Relaxed structures from a DFT study of MoO2Cl2 adsorbed on bare GaN(10-10)

They can include metastable forms and reference structures, such as a clean host or a free molecule. Learned potentials proposed many of the starting structures, and made any amorphous part.

A slab (Cl2Ga48MoN48O2), relaxed in r2SCAN+rVV10 with the first 48 atoms held:
101
Lattice="10.8451 0 0 -4.9375 9.0948 0 0 0 30" pbc="T T F"
N 8.517 0.959 5
N 0.464 2.475 5
N 3.256 3.991 5
N 6.048 5.507 5
N -2.005 7.022 5
N 0.787 8.538 5
Ga 1.319 0.9 5.248
Ga 4.111 2.416 5.248
Ga 6.903 3.932 5.249
Ga -1.15 5.448 5.248
Ga 1.642 6.963 5.248
Ga 4.434 8.479 5.248
Ga 6.825 0.746 5.797
Ga -1.228 2.262 5.797
Ga 1.564 3.777 5.797
Ga 4.356 5.293 5.797
Ga -3.697 6.809 5.797
Ga -0.904 8.325 5.797
N 3.105 0.939 5.881
N 5.897 2.455 5.882
N -2.155 3.97 5.882
N 0.637 5.486 5.881
N 3.429 7.002 5.881
N -4.624 8.518 5.881
N 7.118 0.207 7.729
N -0.935 1.723 7.729
N 1.857 3.238 7.729
N 4.649 4.754 7.729
N -3.404 6.27 7.729
N -0.612 7.786 7.729
Ga -0.011 0.02 7.779
Ga 2.781 1.536 7.779
Ga 5.574 3.052 7.779
Ga -2.48 4.567 7.779
Ga 0.313 6.083 7.779
Ga 3.105 7.599 7.779
N 1.699 0.199 8.649
Ga 8.215 1.515 8.622
N 4.491 1.715 8.649
Ga 0.163 3.03 8.622
N 7.283 3.232 8.65
Ga 2.955 4.546 8.622
N -0.769 4.747 8.649
Ga 5.747 6.062 8.622
N 2.023 6.262 8.649
Ga -2.306 7.577 8.622
N 4.815 7.778 8.649
Ga 0.486 9.093 8.622
Ga 1.396 0.755 10.506
N 8.52 0.964 10.485
Ga 4.189 2.277 10.506
N 0.464 2.47 10.473
Ga 6.979 3.791 10.505
N 3.253 3.992 10.481
Ga -1.08 5.316 10.488
N 6.056 5.508 10.484
Ga 1.72 6.824 10.502
N -2.006 7.023 10.475
Ga 4.508 8.336 10.509
N 0.784 8.533 10.481
Ga 6.808 0.775 11.35
Ga 4.341 5.324 11.35
N 3.091 0.972 11.388
Ga -1.222 2.284 11.373
N 5.889 2.482 11.397
Ga 1.545 3.785 11.362
N -2.146 3.999 11.404
N 0.61 5.494 11.396
Ga -3.707 6.856 11.368
N 3.408 7.023 11.403
Ga -0.937 8.362 11.36
N 6.2 8.547 11.393
N 7.134 0.175 13.25
N 1.853 3.222 13.227
Ga 0.367 6.103 13.236
N -3.378 6.252 13.236
N -0.607 7.758 13.221
Ga 2.792 1.492 13.321
N -0.916 1.715 13.252
Ga 5.587 3.015 13.331
Ga 8.318 4.528 13.252
N 4.663 4.726 13.25
Ga 3.123 7.561 13.34
Ga -4.919 9.077 13.329
Ga 5.34 0.131 13.872
Ga 8.148 1.643 13.885
Ga 2.878 4.669 13.883
Ga 5.683 6.2 13.879
N 1.7 0.2 14.102
N 4.491 1.71 14.11
Ga 0.189 2.994 14.127
N 7.295 3.226 14.111
N 2.007 6.246 14.128
Ga -2.36 7.691 14.076
N 4.817 7.771 14.117
N -0.763 4.746 14.212
O -1.847 6.81 15.736
Mo -1.023 5.285 16.062
Cl 0.481 2.832 16.308
O -2.181 4.33 16.796
Cl 0.596 5.95 17.495

A slab (Cl2Ga48MoN48O2), relaxed in r2SCAN+rVV10 with the first 48 atoms held:
101
Lattice="10.8451 0 0 -4.9375 9.0948 0 0 0 30" pbc="T T F"
N 8.517 0.959 5
N 0.464 2.475 5
N 3.256 3.991 5
N 6.048 5.507 5
N -2.005 7.022 5
N 0.787 8.538 5
Ga 1.319 0.9 5.248
Ga 4.111 2.416 5.248
Ga 6.903 3.932 5.249
Ga -1.15 5.448 5.248
Ga 1.642 6.963 5.248
Ga 4.434 8.479 5.248
Ga 6.825 0.746 5.797
Ga -1.228 2.262 5.797
Ga 1.564 3.777 5.797
Ga 4.356 5.293 5.797
Ga -3.697 6.809 5.797
Ga -0.904 8.325 5.797
N 3.105 0.939 5.881
N 5.897 2.455 5.882
N -2.155 3.97 5.882
N 0.637 5.486 5.881
N 3.429 7.002 5.881
N -4.624 8.518 5.881
N 7.118 0.207 7.729
N -0.935 1.723 7.729
N 1.857 3.238 7.729
N 4.649 4.754 7.729
N -3.404 6.27 7.729
N -0.612 7.786 7.729
Ga -0.011 0.02 7.779
Ga 2.781 1.536 7.779
Ga 5.574 3.052 7.779
Ga -2.48 4.567 7.779
Ga 0.313 6.083 7.779
Ga 3.105 7.599 7.779
N 1.699 0.199 8.649
Ga 8.215 1.515 8.622
N 4.491 1.715 8.649
Ga 0.163 3.03 8.622
N 7.283 3.232 8.65
Ga 2.955 4.546 8.622
N -0.769 4.747 8.649
Ga 5.747 6.062 8.622
N 2.023 6.262 8.649
Ga -2.306 7.577 8.622
N 4.815 7.778 8.649
Ga 0.486 9.093 8.622
Ga 1.396 0.76 10.504
N 8.517 0.961 10.475
Ga 4.185 2.275 10.506
N 0.459 2.47 10.484
Ga 6.983 3.789 10.507
N 3.257 3.995 10.481
Ga -1.07 5.309 10.509
N 6.052 5.505 10.473
Ga 1.716 6.823 10.502
N -2.011 7.023 10.486
Ga 4.506 8.35 10.487
N 0.793 8.539 10.481
Ga 1.547 3.808 11.35
Ga -0.92 8.356 11.35
Ga 6.812 0.794 11.362
N 3.087 0.962 11.398
Ga 9.584 2.298 11.367
N 5.877 2.485 11.388
N -2.168 4.005 11.393
Ga 4.36 5.315 11.362
N 0.63 5.516 11.403
Ga 7.127 6.817 11.373
N 3.437 7.03 11.397
N 6.192 8.526 11.404
N 7.139 0.19 13.224
N 9.911 1.692 13.234
N 4.665 4.75 13.226
Ga 3.059 7.565 13.237
Ga 0.048 0.04 13.251
Ga 2.804 1.505 13.331
Ga 5.604 3.02 13.321
N 1.873 3.213 13.25
Ga 8.381 4.523 13.329
Ga 0.334 6.049 13.34
N 7.436 6.251 13.253
N -0.593 7.757 13.25
Ga 5.357 0.143 13.873
Ga 0.081 3.161 13.879
Ga 2.894 4.679 13.882
Ga -2.377 7.706 13.885
N 1.697 0.189 14.111
Ga 8.151 1.623 14.076
N 4.496 1.714 14.11
N 7.283 3.232 14.101
N -0.765 4.742 14.117
Ga 5.762 6.022 14.127
N 2.045 6.268 14.127
N 4.813 7.774 14.212
O 8.624 0.722 15.738
Mo 4.502 8.287 16.062
Cl 5.728 5.679 16.306
O 5.935 8.721 16.803
Cl 3.046 7.295 17.481
